Relaxed crystal structures

MnTiO4 (I41md), relaxed in r2SCAN:
{"group": "I4_1md", "cell": {"a": 6.359, "c": 5.817}, "sites": [["Mn", "4a", 0, 0, 0], ["Ti", "4a", 0, 0, 0.4974], ["O", "8b", 0, 0.3022, 0.001], ["O", "8b", 0, 0.3066, 0.4887]]}

TiRuO4 (I41md), relaxed in r2SCAN:
{"group": "I4_1md", "cell": {"a": 6.516, "c": 5.954}, "sites": [["Ru", "4a", 0, 0, 0], ["Ti", "4a", 0, 0, 0.4927], ["O", "8b", 0, 0.2985, -0.0016], ["O", "8b", 0, 0.3007, 0.5101]]}

TiTcO4 (I41md), relaxed in HSE06:
{"group": "I4_1md", "cell": {"a": 6.522, "c": 6.008}, "sites": [["Tc", "4a", 0, 0, 0], ["Ti", "4a", 0, 0, 0.4973], ["O", "8b", 0, 0.3056, -0.0038], ["O", "8b", 0, 0.3047, 0.5082]]}

TiTcO4 (P-421m), relaxed in r2SCAN:
{"group": "P-42_1m", "cell": {"a": 4.627, "c": 6.026}, "sites": [["Tc", "2c", 0, 0.5, 0.1242], ["Ti", "2c", 0, 0.5, 0.6193], ["O", "4e", 0.3055, 0.8055, 0.1301], ["O", "4e", 0.303, 0.803, 0.6194]]}

TiBO3 (C2/c), relaxed in r2SCAN:
{"group": "C2/c", "cell": {"a": 8.169, "b": 4.623, "c": 5.65, "beta": 118.25}, "sites": [["Ti", "4c", 0.25, 0.25, 0], ["B", "4e", 0, 0.249, 0.25], ["O", "4e", 0, 0.9516, 0.25], ["O", "8f", 0.146, 0.3998, 0.2509]]}

TiRuO4 (P-421m), relaxed in r2SCAN:
{"group": "P-42_1m", "cell": {"a": 4.605, "c": 5.955}, "sites": [["Ru", "2c", 0, 0.5, 0.1185], ["Ti", "2c", 0, 0.5, 0.614], ["O", "4e", 0.2989, 0.7989, 0.1319], ["O", "4e", 0.3001, 0.8001, 0.6227]]}

MnTiO3 (R3c), relaxed in r2SCAN:
{"group": "R3c", "cell": {"a": 5.169, "c": 13.805}, "sites": [["Mn", "6a", 0, 0, 0.277], ["Ti", "6a", 0, 0, -0.0032], ["O", "18b", 0.0522, 0.3425, 0.0591]]}

TiReO4 (I41md), relaxed in r2SCAN:
{"group": "I4_1md", "cell": {"a": 6.693, "c": 5.703}, "sites": [["Re", "4a", 0, 0, 0], ["Ti", "4a", 0, 0, 0.5092], ["O", "8b", 0, 0.2848, 0.0207], ["O", "8b", 0, 0.2983, 0.5176]]}

TiTcO4 (P21/c), relaxed in r2SCAN:
{"group": "P2_1/c", "cell": {"a": 12.078, "b": 4.629, "c": 5.51, "beta": 123.19}, "sites": [["Tc", "4e", 0.1282, 1.0015, -0.0035], ["Ti", "4e", 0.6212, -0.0009, -0.0052], ["O", "4e", 0.0495, 0.1914, 0.1958], ["O", "4e", 0.5482, 0.195, 0.1949], ["O", "4e", 0.2059, 0.6911, 0.2986], ["O", "4e", 0.6957, 0.698, 0.3069]]}

TiTcO4 (Pnc2), relaxed in r2SCAN:
{"group": "Pnc2", "cell": {"a": 5.023, "b": 4.534, "c": 5.586}, "sites": [["Tc", "2a", 0, 0, 0.148], ["Ti", "2b", 0.5, 0, 0.8254], ["O", "4c", 0.175, 0.2691, 0.3875], ["O", "4c", 0.3369, 0.7312, 0.6215]]}
